Relaxed structures from a DFT study of one H2 molecule in hydrogenated amorphous carbon (a-C:H) with 36% H (modelled as C96H54)

They can include metastable forms, forms that only their symmetry keeps from distorting, and reference structures, such as a clean host or a free molecule. Many lattices were held, and may come from another functional. Learned potentials proposed many of the starting structures, and made any amorphous part.

A cell of the film with one added H2 (96 C and 56 H atoms), relaxed in r2SCAN+rVV10:
152
Lattice="10.3738 -0.4074 0.0227 -0.4017 10.5563 0.1752 0.0237 0.1785 10.1646" pbc="T T T"
C 5.767 2.318 0.23
C 5.972 4.819 0.246
C 5.146 7.209 0.187
H 1.235 9.317 0.29
C 3.741 9.305 0.319
C 4.981 3.682 0.379
C 4.97 1.031 0.642
C 3.401 1.383 0.565
H 9.662 6.017 0.699
C 6.174 6.204 0.832
C 0.767 2.175 0.861
H 10.132 2.185 0.944
H 6.658 2.399 0.858
H 7.197 8.914 0.868
H 2.087 6.346 0.97
C 8.717 6.447 1.033
H 3.019 9.666 1.048
H 2.844 0.589 1.076
C 3.158 6.234 1.121
C 4.549 8.315 1.151
C 3.07 2.629 1.269
H 1.251 7.888 1.3
H 0.731 1.215 1.405
C 1.821 3.045 1.467
C 4.09 3.64 1.557
H 1.083 5.061 1.949
C 6.911 8.931 1.922
C 5.391 0.306 1.993
C 3.303 4.899 1.987
H 7.383 1.144 2.108
C 3.701 7.379 2.082
C 5.425 9.283 2.068
C 8.58 7.013 2.242
H -0.338 9.513 2.221
C 1.849 4.341 2.256
C 1.423 8.306 2.277
H 4.73 3.311 2.383
C 6.155 6.435 2.372
H 7.565 9.665 2.398
H 4.502 0.289 2.645
C 7.209 7.57 2.631
C 6.526 0.965 2.769
H 6.564 5.541 2.867
C 2.598 8.073 2.881
C 0.198 8.859 2.924
H 9.466 4.541 2.986
C 4.695 6.672 3.056
C 9.739 7.187 3.147
H 5.193 9.002 3.098
H 9.637 0.785 3.254
C 3.972 5.283 3.336
H 8.322 2.936 3.408
H 6.886 0.194 3.466
H 4.831 4.634 3.533
H 1.221 0.116 3.72
C 6.371 2.144 3.683
H 7.23 7.791 3.706
H 9.154 0.613 3.796
C 1.803 4.124 3.774
H 2.099 3.07 3.933
C -0.106 6.645 3.904
C 7.414 2.924 3.997
C 9.806 4.841 3.984
C 0.542 9.64 4.178
H -0.03 3.263 4.294
C 2.716 8.409 4.314
H 4.499 3.006 4.371
C 2.942 4.899 4.409
C 4.862 7.306 4.401
C 0.451 4.234 4.492
H 0.778 6.885 4.492
H 8.924 4.778 4.616
C 5.281 2.314 4.7
H -0.341 9.742 4.816
H 4.757 1.375 4.902
H 5.775 7.064 4.946
C 1.699 9.086 4.945
C 3.879 7.962 5.05
C 7.357 3.474 5.402
H 9.041 2.175 5.508
H 7.32 4.57 5.484
H 5.562 10.336 5.595
C 3.08 4.68 5.744
H 5.041 5.473 5.785
H 8.795 6.71 5.843
C 6.057 2.846 5.937
C 0.635 4.23 5.989
C 6.701 0.251 6.059
H 3.682 10.392 6.091
C 8.552 2.851 6.216
H 7.748 9.227 6.189
C 1.813 9.483 6.33
C 1.902 4.201 6.548
C 4.381 4.951 6.482
C 4.013 8.333 6.513
H 9.666 0.707 6.589
H 3.786 2.045 6.551
C 7.454 10.212 6.552
C 6.505 1.57 6.749
H 5.082 8.555 6.673
C 9.729 3.727 6.841
C 8.54 6.259 6.797
H -0.242 9.575 6.807
C 3.249 9.638 6.765
C 5.17 3.661 6.951
C 0.771 9.783 7.139
C 8.766 0.518 7.2
H 2.47 1.183 7.305
C 7.929 1.866 7.278
C 9.112 5.029 7.347
C 4.303 2.486 7.398
C 4.061 5.887 7.629
C 3.696 7.299 7.583
H 7.083 7.674 7.601
C 7.645 6.749 7.688
C 5.47 1.579 7.931
C 2.075 3.621 7.917
H 9.8 1.953 7.99
C 2.646 0.629 8.225
C 9.993 2.992 8.179
C 3.361 10.142 8.181
C 5.714 3.888 8.388
C 9.297 -0.092 8.524
C 4.998 0.288 8.507
C 3.35 2.985 8.499
H 8.954 9.376 8.544
C 1.014 10.322 8.534
C 0.989 3.221 8.615
C 8.639 4.85 8.602
C 7.733 2.373 8.718
C 3.377 7.684 8.846
C 6.227 2.542 8.915
C 4.024 5.468 8.918
C 7.603 5.888 8.928
C 0.36 0.635 9.087
C 8.816 3.453 9.09
C 6.439 4.974 9.134
C 4.348 4.034 9.173
H 0.918 8.244 9.249
C 2.998 9.041 9.236
H 8.541 -0.001 9.311
C 2.736 1.743 9.312
H 8 1.553 9.389
C 1.46 9.178 9.439
C 1.174 2.039 9.533
H 5.642 7.85 9.478
C 4.992 0.097 9.83
C 3.846 6.632 9.876
H 7.542 7.752 9.944
H 0.249 0.176 10.075
H 9.021 3.409 10.163
C 7.585 6.708 10.269

A cell of the film with one added H2 (96 C and 56 H atoms), relaxed in r2SCAN+rVV10:
152
Lattice="10.3738 -0.4074 0.0227 -0.4017 10.5563 0.1752 0.0237 0.1785 10.1646" pbc="T T T"
C 5.769 2.32 0.231
C 5.973 4.819 0.244
C 5.149 7.21 0.184
H 1.248 9.328 0.301
C 3.746 9.307 0.319
C 4.982 3.683 0.379
C 4.974 1.032 0.642
C 3.403 1.385 0.566
H 9.661 6.011 0.693
C 6.175 6.204 0.83
C 0.765 2.184 0.861
H 10.136 2.206 0.937
H 6.66 2.401 0.858
H 7.208 8.914 0.869
H 2.092 6.348 0.966
C 8.716 6.442 1.028
H 3.026 9.668 1.049
H 2.846 0.592 1.077
C 3.163 6.237 1.119
C 4.554 8.316 1.149
C 3.071 2.632 1.271
H 1.25 7.874 1.297
H 0.715 1.229 1.412
C 1.823 3.05 1.467
C 4.092 3.642 1.557
H 1.087 5.07 1.938
C 6.918 8.928 1.923
C 5.401 0.304 1.992
C 3.307 4.903 1.985
H 7.401 1.136 2.115
C 3.704 7.382 2.079
C 5.432 9.282 2.066
C 8.58 7.006 2.238
H -0.339 9.499 2.205
C 1.851 4.351 2.252
C 1.421 8.298 2.272
H 4.734 3.315 2.382
C 6.156 6.435 2.37
H 7.573 9.66 2.402
H 4.514 0.288 2.646
C 7.212 7.566 2.629
C 6.539 0.956 2.771
H 6.563 5.54 2.865
C 2.598 8.076 2.877
C 0.193 8.85 2.914
H 9.467 4.532 2.981
C 4.697 6.676 3.055
C 9.738 7.181 3.142
H 5.2 9.001 3.095
C 3.974 5.289 3.335
H 8.353 2.885 3.426
H 6.892 0.184 3.471
H 4.834 4.639 3.534
H 1.225 0.107 3.671
C 6.383 2.135 3.683
H 7.235 7.785 3.705
C 1.804 4.141 3.771
H 2.109 3.092 3.921
C -0.108 6.64 3.899
C 7.433 2.901 4.003
C 9.803 4.837 3.979
C 0.535 9.645 4.159
H -0.016 3.265 4.308
C 2.712 8.415 4.31
H 4.511 3.011 4.363
C 2.946 4.911 4.408
C 4.861 7.313 4.397
C 0.455 4.245 4.494
H 0.775 6.88 4.489
H 8.919 4.774 4.609
C 5.288 2.317 4.694
H -0.352 9.767 4.791
H 4.759 1.38 4.896
H 5.774 7.076 4.945
C 1.69 9.088 4.941
C 3.875 7.966 5.047
C 7.369 3.465 5.401
H 1.27 1.239 5.49
H 1.353 1.983 5.494
H 9.052 2.164 5.515
H 7.334 4.56 5.473
H 5.559 10.336 5.599
C 3.084 4.693 5.744
H 5.049 5.477 5.785
H 8.786 6.707 5.837
C 6.063 2.845 5.935
C 0.637 4.259 5.992
C 6.698 0.248 6.065
H 3.665 10.393 6.088
C 8.56 2.846 6.218
H 7.738 9.219 6.206
C 1.804 9.468 6.334
H 3.787 2.046 6.548
C 4.388 4.955 6.48
C 4.01 8.335 6.51
H 9.657 0.693 6.598
C 1.903 4.226 6.553
C 7.446 10.205 6.565
C 6.506 1.57 6.75
H 5.079 8.561 6.668
C 9.731 3.733 6.841
C 8.533 6.259 6.793
H -0.25 9.559 6.82
C 3.241 9.636 6.765
C 5.174 3.663 6.949
C 0.766 9.762 7.15
C 8.76 0.511 7.211
H 2.475 1.18 7.308
C 7.931 1.863 7.281
C 9.106 5.031 7.344
C 4.304 2.488 7.395
C 4.067 5.89 7.628
C 3.699 7.301 7.582
H 7.076 7.673 7.598
C 7.639 6.749 7.685
C 5.47 1.581 7.929
C 2.076 3.628 7.916
H 9.8 1.956 7.986
C 2.646 0.626 8.226
C 9.994 2.995 8.178
C 3.359 10.141 8.182
C 5.715 3.888 8.387
C 9.294 -0.093 8.536
C 4.997 0.289 8.505
C 3.352 2.988 8.498
C 1.014 10.318 8.54
C 0.99 3.221 8.61
C 8.637 4.852 8.6
H 8.95 9.374 8.56
C 7.734 2.373 8.72
C 3.378 7.685 8.845
C 6.228 2.543 8.915
C 4.027 5.47 8.916
C 7.601 5.889 8.926
C 0.36 0.634 9.092
C 8.817 3.456 9.089
C 6.439 4.974 9.132
C 4.349 4.035 9.171
C 3.001 9.041 9.238
H 8.542 0.002 9.327
C 2.737 1.744 9.312
H 0.919 8.246 9.273
H 8.001 1.557 9.393
C 1.175 2.04 9.533
H 5.645 7.851 9.476
C 1.465 9.181 9.451
C 4.995 0.098 9.828
C 3.849 6.634 9.874
H 7.543 7.753 9.942
H 0.253 0.179 10.082
H 9.021 3.413 10.162
C 7.585 6.708 10.266

A cell of the film with one added H2 (96 C and 56 H atoms), relaxed in r2SCAN+rVV10:
152
Lattice="10.3738 -0.4074 0.0227 -0.4017 10.5563 0.1752 0.0237 0.1785 10.1646" pbc="T T T"
C 5.775 2.331 0.227
C 5.974 4.831 0.233
C 5.143 7.219 0.178
H 1.253 9.343 0.303
C 3.748 9.319 0.316
C 4.985 3.695 0.373
C 4.984 1.041 0.639
C 3.411 1.396 0.567
H 9.65 5.994 0.669
C 6.171 6.215 0.818
C 0.773 2.192 0.867
H 10.142 2.208 0.948
H 6.666 2.415 0.854
H 7.218 8.91 0.856
H 2.084 6.361 0.967
C 8.71 6.431 1.006
H 3.028 9.682 1.047
H 2.855 0.606 1.083
C 3.155 6.25 1.117
C 4.553 8.326 1.145
C 3.079 2.647 1.264
H 1.235 7.917 1.302
H 0.732 1.238 1.422
C 1.83 3.063 1.462
C 4.097 3.658 1.553
H 1.088 5.075 1.946
C 6.928 8.925 1.91
C 5.422 0.308 1.983
C 3.307 4.916 1.984
H 7.42 1.147 2.111
C 3.696 7.398 2.078
C 5.445 9.286 2.055
C 8.576 6.983 2.22
C 1.855 4.357 2.252
C 1.405 8.316 2.287
H 10.003 9.089 2.277
H 4.738 3.33 2.379
C 6.151 6.442 2.361
H 7.585 9.657 2.388
H 4.542 0.286 2.638
C 7.217 7.563 2.618
C 6.557 0.96 2.765
H 6.551 5.543 2.854
C 2.584 8.087 2.883
C 0.165 8.828 2.941
H 9.473 4.485 2.967
C 4.691 6.691 3.051
C 9.735 7.137 3.117
H 5.215 9.007 3.086
C 3.972 5.302 3.334
H 8.367 2.879 3.431
H 6.912 0.186 3.462
H 2.741 1.285 3.467
H 4.833 4.654 3.533
C 6.396 2.136 3.682
H 7.247 7.782 3.693
C 1.812 4.135 3.769
H 0.9 0.062 3.934
H 2.888 0.697 3.904
H 2.125 3.091 3.927
C -0.104 6.599 3.87
C 7.446 2.9 4.004
C 9.807 4.799 3.963
H 0.002 3.229 4.295
C 2.692 8.42 4.318
C 0.422 9.531 4.26
H 4.518 3.007 4.36
C 2.945 4.915 4.407
C 4.853 7.333 4.392
C 0.46 4.214 4.486
H 0.78 6.845 4.457
H 8.923 4.747 4.592
C 5.302 2.32 4.694
H 4.78 1.383 4.9
H 5.766 7.095 4.94
H 9.922 8.985 4.932
C 3.869 7.986 5.045
C 1.66 9.067 4.966
C 7.379 3.468 5.401
H 9.054 2.161 5.517
H 7.346 4.564 5.47
H 5.569 10.34 5.6
C 3.085 4.69 5.741
H 5.046 5.486 5.78
H 8.794 6.698 5.818
C 6.071 2.853 5.932
C 0.642 4.227 5.985
C 6.706 0.253 6.067
H 3.663 10.405 6.085
C 8.565 2.846 6.22
H 7.746 9.224 6.212
C 1.799 9.482 6.344
H 3.791 2.052 6.544
C 1.908 4.206 6.544
C 4.386 4.962 6.476
C 4.006 8.348 6.509
H 9.667 0.698 6.603
C 7.454 10.211 6.57
C 6.512 1.577 6.75
H 5.075 8.572 6.667
C 9.738 3.726 6.839
C 8.54 6.256 6.777
H -0.252 9.568 6.845
C 3.238 9.65 6.764
C 5.177 3.67 6.944
C 8.767 0.517 7.216
C 0.763 9.786 7.16
H 2.466 1.194 7.308
C 7.936 1.868 7.283
C 9.115 5.031 7.334
C 4.308 2.495 7.391
C 4.062 5.899 7.624
C 3.693 7.311 7.578
H 7.076 7.671 7.569
C 7.642 6.749 7.663
C 5.474 1.589 7.927
C 2.079 3.629 7.915
H 9.806 1.96 7.997
C 2.646 0.641 8.228
C 9.999 2.999 8.182
C 3.359 10.155 8.18
C 5.716 3.897 8.381
C 9.298 -0.082 8.544
C 5 0.299 8.502
C 3.355 2.995 8.496
C 1.015 10.336 8.547
C 0.994 3.232 8.617
C 8.64 4.859 8.589
H 8.954 9.384 8.573
C 7.737 2.383 8.719
C 3.374 7.696 8.841
C 6.231 2.554 8.911
C 4.023 5.479 8.912
C 7.6 5.896 8.908
C 0.363 0.648 9.101
C 8.819 3.466 9.087
C 6.439 4.983 9.121
C 4.35 4.044 9.166
C 3 9.054 9.236
H 8.544 0.016 9.332
C 2.742 1.755 9.314
H 0.917 8.262 9.275
H 8.002 1.568 9.395
C 1.18 2.051 9.54
H 5.637 7.863 9.47
C 1.466 9.196 9.453
C 4.998 0.109 9.825
C 3.842 6.644 9.871
H 7.545 7.761 9.924
H 0.256 0.192 10.091
H 9.021 3.428 10.161
C 7.581 6.717 10.246

A cell of the film with one added H2 (96 C and 56 H atoms), relaxed in r2SCAN+rVV10:
152
Lattice="10.3738 -0.4074 0.0227 -0.4017 10.5563 0.1752 0.0237 0.1785 10.1646" pbc="T T T"
C 5.786 2.293 0.227
C 5.988 4.798 0.241
C 5.154 7.188 0.185
H 1.242 9.302 0.282
C 3.75 9.284 0.313
C 5.001 3.661 0.377
C 4.984 1.005 0.637
C 3.419 1.364 0.557
H 9.672 6.022 0.7
C 6.181 6.182 0.831
C 0.795 2.188 0.853
H 10.19 2.256 0.93
H 6.679 2.368 0.855
H 8.842 0.871 0.998
H 2.097 6.314 0.963
C 8.72 6.432 1.04
H 7.244 8.914 0.953
H 3.028 9.648 1.04
H 8.877 0.143 1.122
H 2.858 0.574 1.068
C 3.168 6.209 1.117
C 4.553 8.291 1.149
C 3.101 2.609 1.268
H 1.249 7.857 1.291
H 0.708 1.243 1.413
C 1.857 3.032 1.458
C 4.118 3.62 1.559
H 1.104 5.036 1.943
C 5.382 0.279 1.995
C 3.323 4.877 1.986
C 6.903 8.89 1.993
C 3.702 7.355 2.077
C 5.415 9.252 2.083
H 7.365 1.1 2.162
H -0.343 9.474 2.199
C 1.872 4.319 2.251
C 8.579 6.979 2.257
C 1.422 8.28 2.266
H 4.763 3.298 2.384
C 6.152 6.395 2.374
H 7.52 9.606 2.538
H 4.478 0.258 2.625
C 7.203 7.513 2.663
C 6.497 0.933 2.799
H 6.546 5.488 2.858
C 2.598 8.054 2.871
C 0.197 8.835 2.912
H 9.479 4.513 2.977
C 4.695 6.648 3.055
H 5.151 8.977 3.106
C 9.744 7.161 3.153
C 3.979 5.263 3.337
H 8.327 2.866 3.41
H 6.83 0.168 3.515
H 4.84 4.617 3.54
H 1.214 0.114 3.671
C 6.354 2.125 3.69
H 7.228 7.702 3.744
C 1.817 4.099 3.769
H 2.118 3.046 3.929
C -0.092 6.616 3.901
C 7.411 2.888 3.994
C 9.819 4.811 3.976
C 0.539 9.643 4.152
H -0.013 3.232 4.285
C 2.713 8.403 4.302
H 4.492 3.004 4.385
C 2.95 4.879 4.406
C 4.854 7.285 4.399
C 0.465 4.206 4.484
H 0.798 6.854 4.481
H 8.935 4.746 4.606
C 5.272 2.309 4.707
H -0.345 9.751 4.79
H 4.747 1.371 4.911
C 1.7 9.094 4.926
H 5.761 7.04 4.952
C 3.871 7.945 5.043
C 7.363 3.456 5.393
H 9.047 2.16 5.492
H 7.328 4.552 5.463
H 5.554 10.316 5.6
C 3.089 4.662 5.741
H 5.051 5.454 5.784
H 8.809 6.691 5.841
C 6.062 2.834 5.936
C 0.646 4.208 5.982
C 6.701 0.233 6.052
H 3.695 10.374 6.085
C 8.56 2.835 6.204
H 7.748 9.21 6.167
C 1.819 9.482 6.314
H 3.796 2.031 6.55
C 1.912 4.182 6.542
C 4.39 4.932 6.48
C 4.01 8.312 6.506
C 7.458 10.196 6.531
H 9.671 0.693 6.554
C 6.512 1.553 6.74
H 5.08 8.531 6.662
C 9.739 3.708 6.833
C 8.554 6.242 6.796
H -0.234 9.582 6.789
C 3.254 9.622 6.757
C 5.182 3.645 6.951
C 0.779 9.779 7.126
C 8.777 0.501 7.171
H 2.485 1.169 7.299
C 7.939 1.847 7.26
C 9.122 5.01 7.343
C 4.315 2.47 7.397
C 4.069 5.868 7.627
C 3.697 7.278 7.579
H 7.106 7.663 7.603
C 7.663 6.735 7.689
C 5.481 1.56 7.926
C 2.087 3.606 7.912
H 9.814 1.931 7.979
C 2.658 0.614 8.219
C 10.004 2.97 8.17
C 3.369 10.124 8.175
C 5.728 3.869 8.385
C 9.31 -0.117 8.488
C 5.009 0.267 8.501
C 3.363 2.97 8.497
H 8.988 9.355 8.49
C 1.024 10.309 8.525
C 1.001 3.204 8.606
C 8.653 4.83 8.599
C 7.745 2.349 8.702
C 3.381 7.663 8.842
C 6.241 2.521 8.908
C 4.037 5.449 8.915
C 7.618 5.873 8.928
C 0.367 0.62 9.074
C 8.827 3.428 9.081
C 6.454 4.956 9.129
C 4.363 4.015 9.172
H 0.923 8.23 9.24
C 3.005 9.023 9.23
H 8.54 -0.051 9.26
C 2.749 1.728 9.306
H 8.012 1.521 9.359
C 1.467 9.164 9.43
C 1.19 2.028 9.529
H 5.651 7.83 9.478
C 5.006 0.072 9.824
C 3.855 6.613 9.873
H 7.546 7.74 9.952
H 9.027 3.38 10.154
H -0.149 10.716 10.235
C 7.592 6.694 10.273

A cell of the film with one added H2 (96 C and 56 H atoms), relaxed in r2SCAN+rVV10:
152
Lattice="10.3738 -0.4074 0.0227 -0.4017 10.5563 0.1752 0.0237 0.1785 10.1646" pbc="T T T"
C 5.763 2.336 0.237
C 7.553 6.487 0.183
C 5.146 7.219 0.204
C 5.95 4.824 0.264
H 1.255 9.329 0.291
C 3.751 9.326 0.319
C 4.965 3.694 0.385
H 9.464 8.316 0.506
C 4.973 1.047 0.648
C 3.401 1.398 0.569
H 9.604 5.864 0.843
C 0.762 2.186 0.863
H 10.129 2.197 0.943
H 6.652 2.424 0.866
C 6.151 6.2 0.864
H 7.201 8.915 0.904
H 2.072 6.358 0.959
H 3.027 9.689 1.045
H 2.842 0.601 1.071
C 3.143 6.251 1.12
C 8.664 6.323 1.153
C 4.544 8.33 1.16
C 3.063 2.639 1.28
H 1.194 7.882 1.313
H 0.72 1.224 1.403
C 1.813 3.052 1.475
C 4.077 3.654 1.564
C 5.397 0.322 2.001
C 3.288 4.913 1.99
H 1.067 5.067 1.961
C 6.905 8.928 1.956
H 7.397 1.155 2.124
C 3.676 7.399 2.083
C 5.42 9.294 2.084
C 1.837 4.349 2.264
C 8.54 6.959 2.329
C 1.378 8.307 2.287
H 9.976 9.087 2.274
H 4.723 3.332 2.388
C 6.118 6.44 2.401
H 7.559 9.659 2.441
H 4.509 0.312 2.654
C 7.179 7.565 2.673
C 6.534 0.977 2.781
H 6.516 5.546 2.904
C 2.566 8.096 2.876
H 9.463 4.539 3.016
C 0.154 8.852 2.95
C 4.663 6.688 3.065
H 5.174 9.018 3.112
C 9.713 7.172 3.209
C 3.95 5.3 3.341
H 8.34 2.922 3.429
H 6.886 0.209 3.484
H 4.814 4.656 3.536
H 1.173 0.142 3.685
C 6.375 2.161 3.689
H 7.18 7.793 3.747
C 1.799 4.127 3.783
H 2.105 3.075 3.937
C -0.098 6.633 3.944
C 7.42 2.934 4.006
C 9.809 4.831 4.013
C 0.509 9.672 4.179
H -0.022 3.251 4.319
C 2.691 8.447 4.308
H 4.5 3.034 4.365
C 2.931 4.91 4.415
C 4.826 7.322 4.405
C 0.452 4.228 4.51
H 0.801 6.869 4.509
H 8.929 4.772 4.647
C 5.279 2.343 4.699
H 4.753 1.405 4.903
C 1.682 9.134 4.94
H 10.006 9.373 4.85
H 5.734 7.075 4.956
C 3.85 7.989 5.048
C 7.352 3.507 5.403
H 9.035 2.221 5.514
H 7.308 4.604 5.469
H 5.554 10.361 5.609
C 3.075 4.697 5.75
H 5.035 5.494 5.787
C 6.053 2.877 5.938
H 8.79 6.76 5.899
C 0.634 4.248 6.005
C 6.698 0.282 6.062
H 3.688 10.417 6.088
C 8.546 2.895 6.225
H 7.754 9.267 6.183
C 1.812 9.524 6.326
C 4.377 4.973 6.485
C 4.001 8.357 6.509
C 7.458 10.252 6.542
H 9.662 0.767 6.554
H 3.787 2.071 6.553
C 1.901 4.222 6.559
C 6.503 1.602 6.749
H 5.074 8.573 6.655
H -0.239 9.62 6.806
C 3.25 9.667 6.763
C 9.727 3.761 6.858
C 8.54 6.3 6.851
C 5.169 3.687 6.956
C 0.775 9.818 7.14
C 8.771 0.57 7.176
H 2.478 1.209 7.307
C 7.926 1.904 7.274
C 4.303 2.511 7.401
C 9.11 5.061 7.379
C 4.057 5.909 7.631
C 3.695 7.322 7.583
H 7.095 7.713 7.68
C 7.653 6.784 7.755
C 5.471 1.606 7.933
C 2.075 3.648 7.927
H 9.807 1.98 7.992
C 2.655 0.654 8.227
C 9.992 3.017 8.19
C 3.37 10.168 8.18
C 5.711 3.911 8.396
H 8.98 9.438 8.449
C 9.315 -0.043 8.483
C 5.005 0.313 8.509
C 3.35 3.009 8.503
C 1.025 10.348 8.535
C 0.99 3.251 8.625
C 8.638 4.864 8.632
C 7.731 2.392 8.722
C 3.385 7.709 8.847
C 6.225 2.564 8.92
C 4.02 5.489 8.92
C 7.604 5.896 8.978
C 0.371 0.676 9.071
C 8.815 3.465 9.105
C 4.341 4.053 9.176
C 6.432 4.988 9.156
H 0.956 8.259 9.244
C 3.012 9.068 9.233
H 8.553 0.003 9.268
C 2.74 1.767 9.314
H 7.994 1.561 9.382
C 1.481 9.2 9.437
C 1.178 2.063 9.533
H 5.661 7.855 9.503
C 5.002 0.117 9.832
C 3.844 6.654 9.879
H 9.323 8.626 9.963
H 0.248 0.226 10.057
H 7.591 7.719 10.059
H 9.019 3.41 10.177

A cell of the film with one added H2 (96 C and 56 H atoms), relaxed in r2SCAN+rVV10:
152
Lattice="10.5787 -0.1327 0.0461 -0.1333 10.3757 0.0288 0.0463 0.0286 10.0844" pbc="T T T"
C 0.405 3.861 0.125
C 8.772 4.682 0.085
C 3.681 1.168 0.182
C 4.033 6.944 0.174
H 6.421 7.84 0.315
H 5.605 3.557 0.44
H 4.938 6.364 0.373
C 10.259 1.009 0.494
C 2.928 3.516 0.52
C 1.521 6.791 0.461
C 8.56 9.327 0.525
C 8.031 2.479 0.642
C 1.487 3.016 0.65
C 2.834 6.039 0.626
C 0.038 6.363 0.628
H 5.646 0.601 0.769
C 1.263 1.67 0.777
C 7.673 3.941 0.826
C 10.13 4.79 0.811
C 2.531 0.864 0.926
H 7.174 1.849 0.902
C 4.083 8.298 0.907
C 2.651 8.815 0.92
C 9.664 10.01 0.946
H 8.396 8.387 1.048
H 0.657 8.558 1.052
C 9.279 1.92 1.359
C 1.516 7.971 1.381
H 4.504 4.484 1.648
H 3.019 5.779 1.649
H 10.219 6.705 1.579
H 9.85 2.71 1.832
H 10.17 9.621 1.825
C 2.448 10.028 1.757
H 4.458 2.76 1.873
C 3.829 3.655 1.867
H 7.515 4.295 1.854
H 10.004 4.585 1.885
H 4.571 8.267 1.887
H 8.931 1.301 2.194
H 9.057 8.384 2.667
H 1.213 5.432 2.822
C 1.273 7.686 2.879
H 0.212 7.807 3.065
C 2.27 9.916 3.1
C 1.721 6.325 3.177
H 6.413 0.597 3.322
C 3.452 3.802 3.336
H 6.569 7.946 3.274
H 7.37 6.382 3.374
H 2.25 0.46 3.638
C 8.683 8.09 3.631
H 6.975 0.364 3.758
C 2.908 6.276 3.777
C 7.369 7.399 3.799
H 3.546 2.867 3.893
H 4.209 8.049 3.907
C 2.049 8.59 3.859
C 3.394 4.909 4.106
C 3.273 7.684 4.35
H 9.531 5.438 4.389
H 9.842 2.859 4.461
H 5.186 6.071 4.564
H 8.126 3.156 4.707
C 9.27 8.398 4.79
C 9.124 3.335 5.145
H 5.613 8.88 5.08
C 10.391 9.302 5.111
C 1.229 8.905 5.199
C 9.355 4.831 5.278
H 1.54 5.396 5.324
C 7.169 7.39 5.329
H 0.59 6.872 5.436
C 3.607 4.975 5.598
C 4.909 5.889 5.608
H 7.102 6.359 5.662
C 10.124 0.021 5.806
C 5.97 8.191 5.856
H 5.7 5.26 6.001
C 3.472 7.782 5.951
C 8.432 7.973 5.954
C 2.122 9.813 5.99
H 4.568 3.032 6.057
C 2.268 5.505 6.115
C 1.016 7.59 6.138
C 0.522 1.144 6.189
C 1.826 0.77 6.275
C 4.861 7.235 6.332
C 8.762 0.117 6.378
C 3.265 9.206 6.407
H 5.634 0.496 6.511
H 0.807 3.245 6.467
C 3.983 3.85 6.468
C 9.226 5.35 6.514
H 2.554 1.495 6.638
C 9.233 2.774 6.581
H 6.774 3.841 6.593
C 2.36 6.925 6.637
C 7.926 9.323 6.619
H 7.359 1.674 6.762
C 0.108 2.471 6.809
H 1.873 4.877 6.912
C 9.188 6.906 6.891
C 8.404 1.484 6.995
C 6.474 9.036 7.084
H 5.769 2.257 7.174
C -0.058 7.768 7.217
H 10.254 8.698 7.32
C 8.766 4.117 7.432
C 5.482 10.205 7.413
C 7.238 4.157 7.531
C 4.014 9.757 7.574
H 6.949 5.195 7.699
H 3.634 0.314 7.812
C 3.814 3.98 7.81
H 8.623 6.885 7.812
C 5.206 7.063 7.872
H 5.489 6.023 8.035
C 2.765 6.665 8.188
C 6.377 8.006 8.245
C 5.691 2.243 8.258
C 0.31 2.293 8.315
H 7.283 7.413 8.261
H 1.359 2.039 8.489
H 10.316 0.076 8.615
C 8.511 1.34 8.576
C 4.364 2.873 8.618
C 3.101 5.085 8.556
C 0.365 7.402 8.585
C 5.937 0.754 8.675
C 6.816 3.266 8.734
C 4.016 7.354 8.709
C 3.812 8.861 8.808
C 9.12 3.829 8.903
C 7.405 0.423 9.026
C 10.016 1.058 9.001
C 10.489 3.357 9.109
C 1.739 7.403 9.116
H 1.756 9.681 9.13
C 8.147 2.634 9.2
C 2.407 8.859 9.439
H 9.024 7.104 9.477
C 10.079 6.927 9.573
C 6.286 8.662 9.662
C 3.722 2.527 9.76
H 6.188 5.101 9.808
C 7.451 9.661 9.758
C 2.962 4.864 9.881
H 8.398 5.677 9.93
C 4.821 9.222 9.937
C 5.032 0.368 10.011
C 6.477 4.069 10.022
